Relaxed structures from a DFT study of SiI3OCH(CH2N(CH3)2)(CH3) adsorbed on Ni/Si-terminated NiSi(111)

They can include metastable forms and reference structures, such as a clean host or a free molecule. Learned potentials proposed many of the starting structures, and made any amorphous part.

A slab (C5H12I3NNi56OSi65), relaxed in rev-vdW-DF2 with the first 68 atoms held:
143
Lattice="12.7812 0 0 -2.3901 12.0786 0 0 0 27.5" pbc="T T F"
Si 12.391 1.375 6
Si 5.402 4.395 6
Si 11.195 7.415 6
Si 4.207 10.434 6
Ni 7.761 0.351 6.214
Ni 0.773 3.371 6.214
Ni 6.566 6.391 6.214
Ni -0.422 9.41 6.214
Si 2.795 2.331 6.349
Si 8.588 5.351 6.349
Si 1.6 8.37 6.349
Si 7.393 11.39 6.349
Si 8.068 2.721 6.425
Si 1.08 5.741 6.425
Si 6.873 8.76 6.425
Si -0.115 11.78 6.425
Ni 10.09 1.681 6.56
Ni 3.102 4.701 6.56
Ni 8.895 7.721 6.56
Ni 1.907 10.74 6.56
Si 5.46 0.657 6.774
Si 11.253 3.677 6.774
Si 4.265 6.697 6.774
Si 10.058 9.716 6.774
Ni 4.741 2.824 7.511
Ni 10.534 5.844 7.511
Ni 3.546 8.863 7.511
Ni 9.339 11.883 7.511
Ni 1.213 1.257 7.78
Ni 7.007 4.277 7.78
Ni 0.018 7.296 7.78
Ni 5.811 10.316 7.78
Si 7.483 0.404 8.517
Si 0.494 3.424 8.517
Si 6.288 6.443 8.517
Si -0.701 9.463 8.517
Ni 8.646 2.4 8.731
Ni 1.658 5.42 8.731
Ni 7.451 8.439 8.731
Ni 0.463 11.459 8.731
Si 10.668 1.36 8.866
Si 3.16 1.75 8.942
Si 3.68 4.379 8.866
Si 8.953 4.77 8.942
Si 9.473 7.399 8.866
Si 1.965 7.789 8.942
Si 2.485 10.419 8.866
Si 7.758 10.809 8.942
Ni 5.182 0.71 9.077
Ni 10.975 3.73 9.077
Ni 3.987 6.749 9.077
Ni 9.78 9.769 9.077
Si 6.345 2.706 9.291
Si -0.643 5.725 9.291
Si 5.15 8.745 9.291
Si -1.838 11.765 9.291
Ni -0.167 1.853 10.028
Ni 5.627 4.873 10.028
Ni -1.362 7.892 10.028
Ni 4.432 10.912 10.028
Ni 9.087 0.286 10.296
Ni 2.099 3.305 10.296
Ni 7.892 6.325 10.296
Ni 0.903 9.345 10.296
Si 8.368 2.453 11.033
Si 1.38 5.472 11.033
Si 7.173 8.492 11.033
Si 0.185 11.512 11.033
Ni 9.529 4.439 11.227
Ni 2.531 7.465 11.222
Ni 8.327 10.481 11.227
Ni 3.722 1.448 11.261
Si 5.736 0.368 11.417
Si 11.557 3.387 11.424
Si 4.544 6.405 11.415
Si 10.34 9.42 11.415
Si 11.019 0.77 11.477
Si 4.035 3.81 11.463
Si 9.825 6.809 11.484
Si 2.836 9.836 11.481
Ni 6.053 2.747 11.581
Ni -0.931 5.759 11.578
Ni 4.855 8.782 11.576
Ni -2.13 11.801 11.575
Si 1.429 1.725 11.769
Si 7.242 4.742 11.788
Si 0.243 7.763 11.784
Si 6.042 10.78 11.792
Ni 7.686 0.877 12.527
Ni 6.495 6.92 12.526
Ni 0.694 3.933 12.641
Ni -0.513 9.964 12.568
Ni 9.921 2.314 12.839
Ni 8.729 8.362 12.846
Ni 2.957 5.348 12.864
Ni 1.755 11.396 12.855
Si 3.37 1.359 13.638
Si 9.223 4.386 13.623
Si 2.213 7.405 13.603
Si 8.019 10.421 13.63
Ni 11.49 0.452 13.709
Ni 4.517 3.453 13.691
Ni 10.285 6.51 13.719
Ni 3.326 9.51 13.711
Si 6.453 2.319 13.933
Si -0.57 5.406 13.941
Si 5.254 8.361 13.944
Si -1.745 11.421 13.948
Ni 1.029 1.625 13.954
Si 11.847 2.816 13.982
Ni 6.858 4.6 13.98
Si 4.933 5.841 13.993
Ni -0.161 7.675 13.973
Si 10.664 8.879 14.003
Ni 5.657 10.647 13.985
Si 3.721 11.883 14.023
Si 1.113 9.573 14.193
Si 9.267 0.501 14.255
Si 2.33 3.555 14.283
Si 8.065 6.542 14.254
H 1.582 5.951 16.031
H 3.355 5.756 16.224
H 3.098 1.274 16.253
N 2.23 3.946 16.32
H 4.289 3.574 16.49
H 0.132 4.16 16.468
H 0.712 2.48 16.622
C 2.371 5.412 16.571
H 5.502 1.553 16.867
C 0.92 3.521 16.889
C 3.38 3.285 17.041
I 0.151 10.252 16.964
C 3.374 1.769 17.203
C 4.76 1.322 17.647
H 2.277 5.597 17.652
H 4.777 0.237 17.819
I 12.004 0.2 18.014
H 0.946 3.626 17.984
H 3.423 3.73 18.052
O 2.395 1.415 18.21
Si -0.747 12.063 18.5
H 5.048 1.83 18.58
I -0.39 11.557 20.889

A slab (C5H12I3NNi56OSi65), relaxed in rev-vdW-DF2 with the first 68 atoms held:
143
Lattice="12.7812 0 0 -2.3901 12.0786 0 0 0 27.5" pbc="T T F"
Si 12.391 1.375 6
Si 5.402 4.395 6
Si 11.195 7.415 6
Si 4.207 10.434 6
Ni 7.761 0.351 6.214
Ni 0.773 3.371 6.214
Ni 6.566 6.391 6.214
Ni -0.422 9.41 6.214
Si 2.795 2.331 6.349
Si 8.588 5.351 6.349
Si 1.6 8.37 6.349
Si 7.393 11.39 6.349
Si 8.068 2.721 6.425
Si 1.08 5.741 6.425
Si 6.873 8.76 6.425
Si -0.115 11.78 6.425
Ni 10.09 1.681 6.56
Ni 3.102 4.701 6.56
Ni 8.895 7.721 6.56
Ni 1.907 10.74 6.56
Si 5.46 0.657 6.774
Si 11.253 3.677 6.774
Si 4.265 6.697 6.774
Si 10.058 9.716 6.774
Ni 4.741 2.824 7.511
Ni 10.534 5.844 7.511
Ni 3.546 8.863 7.511
Ni 9.339 11.883 7.511
Ni 1.213 1.257 7.78
Ni 7.007 4.277 7.78
Ni 0.018 7.296 7.78
Ni 5.811 10.316 7.78
Si 7.483 0.404 8.517
Si 0.494 3.424 8.517
Si 6.288 6.443 8.517
Si -0.701 9.463 8.517
Ni 8.646 2.4 8.731
Ni 1.658 5.42 8.731
Ni 7.451 8.439 8.731
Ni 0.463 11.459 8.731
Si 10.668 1.36 8.866
Si 3.16 1.75 8.942
Si 3.68 4.379 8.866
Si 8.953 4.77 8.942
Si 9.473 7.399 8.866
Si 1.965 7.789 8.942
Si 2.485 10.419 8.866
Si 7.758 10.809 8.942
Ni 5.182 0.71 9.077
Ni 10.975 3.73 9.077
Ni 3.987 6.749 9.077
Ni 9.78 9.769 9.077
Si 6.345 2.706 9.291
Si -0.643 5.725 9.291
Si 5.15 8.745 9.291
Si -1.838 11.765 9.291
Ni -0.167 1.853 10.028
Ni 5.627 4.873 10.028
Ni -1.362 7.892 10.028
Ni 4.432 10.912 10.028
Ni 9.087 0.286 10.296
Ni 2.099 3.305 10.296
Ni 7.892 6.325 10.296
Ni 0.903 9.345 10.296
Si 8.368 2.453 11.033
Si 1.38 5.472 11.033
Si 7.173 8.492 11.033
Si 0.185 11.512 11.033
Ni 3.727 1.422 11.215
Ni 9.52 4.442 11.228
Ni 8.335 10.478 11.226
Ni 2.526 7.489 11.271
Si 5.739 0.365 11.415
Si 11.533 3.377 11.415
Si 4.538 6.405 11.416
Si 10.362 9.425 11.429
Si 11.021 0.767 11.485
Si 4.027 3.793 11.484
Si 9.821 6.813 11.476
Si 2.84 9.851 11.457
Ni 6.05 2.742 11.573
Ni -0.942 5.76 11.562
Ni 4.858 8.784 11.577
Ni -2.124 11.799 11.581
Si 1.44 1.725 11.786
Si 7.234 4.74 11.793
Si 0.238 7.758 11.772
Si 6.048 10.78 11.786
Ni 7.69 0.882 12.526
Ni 6.49 6.917 12.527
Ni 0.686 3.917 12.562
Ni -0.499 9.968 12.634
Ni 9.924 2.32 12.846
Ni 8.729 8.356 12.844
Ni 2.95 5.348 12.857
Ni 1.76 11.389 12.864
Si 3.4 1.373 13.594
Si 9.211 4.379 13.631
Si 8.023 10.422 13.623
Ni 11.481 0.463 13.718
Ni 4.516 3.466 13.709
Ni 10.292 6.49 13.708
Si 2.188 7.388 13.669
Ni 3.32 9.488 13.671
Si 6.447 2.325 13.943
Si -0.561 5.373 13.91
Si 5.256 8.36 13.929
Ni 1.035 1.629 13.972
Si 11.862 2.831 14.004
Ni 6.849 4.61 13.986
Si 4.91 5.845 14.027
Ni -0.16 7.66 13.959
Si 10.659 8.861 13.994
Ni 5.66 10.641 13.976
Si -1.762 11.436 13.952
Si 3.738 11.884 13.989
Si 2.3 3.535 14.236
Si 9.261 0.501 14.253
Si 8.07 6.541 14.253
Si 1.133 9.59 14.276
H 1.887 11.941 16.041
H 0.103 11.864 16.18
H 0.001 7.386 16.254
N 1.105 9.984 16.326
H 3.217 10.056 16.449
H -0.972 9.768 16.542
C 1.05 11.459 16.562
H 2.525 8.428 16.655
H 10.441 7.852 16.925
C 2.391 9.486 16.895
C -0.074 9.404 17.065
C -0.198 7.893 17.222
I 0.139 4.159 17.34
I 3.698 5.853 17.354
H 1.133 11.65 17.644
C 11.172 7.579 17.7
H 11.063 6.507 17.903
H 2.377 9.619 17.988
H -0.064 9.844 18.078
O 0.765 7.432 18.206
Si 1.455 5.96 18.415
H 10.947 8.137 18.622
I 1.631 5.672 20.847
